Relaxed point defects in Al4Pd3 (R-3m)

Each is one defect in a periodic cell, named by the atoms that it adds and removes. Nearby atoms may have rearranged, and its site needn't be the most stable one. Unless it was free, the lattice is the bulk crystal's, which may come from another functional.

One interstitial He atom (Al12HePd9), relaxed in r2SCAN with the lattice free:
22
Lattice="0 2.4401 -6.8791 0 -7.385 -0.0232 -6.4297 -18.4626 -0.058" pbc="T T T"
Al -6.416 -20.982 -6.214
Al -4.351 -17.29 -6.202
Al -2.169 -6.152 -6.156
Pd -4.31 -14.814 -5.237
Pd -2.169 -11.104 -5.246
Pd -0.028 -0.044 -5.19
Al -4.31 -12.34 -4.496
Al -0.027 -4.955 -4.473
Al -2.169 -8.643 -4.412
Pd -4.319 -17.256 -3.545
Pd -2.169 -6.179 -3.51
Pd -0.019 -2.486 -3.499
Al -4.31 -14.788 -2.571
Al -2.169 -11.1 -2.631
Al -0.027 -0.018 -2.524
Pd -4.31 -12.313 -1.83
Pd -2.169 -8.638 -1.798
Pd -0.028 -4.928 -1.807
Al -6.416 -20.915 -0.9
Al -4.351 -17.223 -0.888
Al -2.169 -6.205 -0.865
He -2.169 -11.091 -0.082
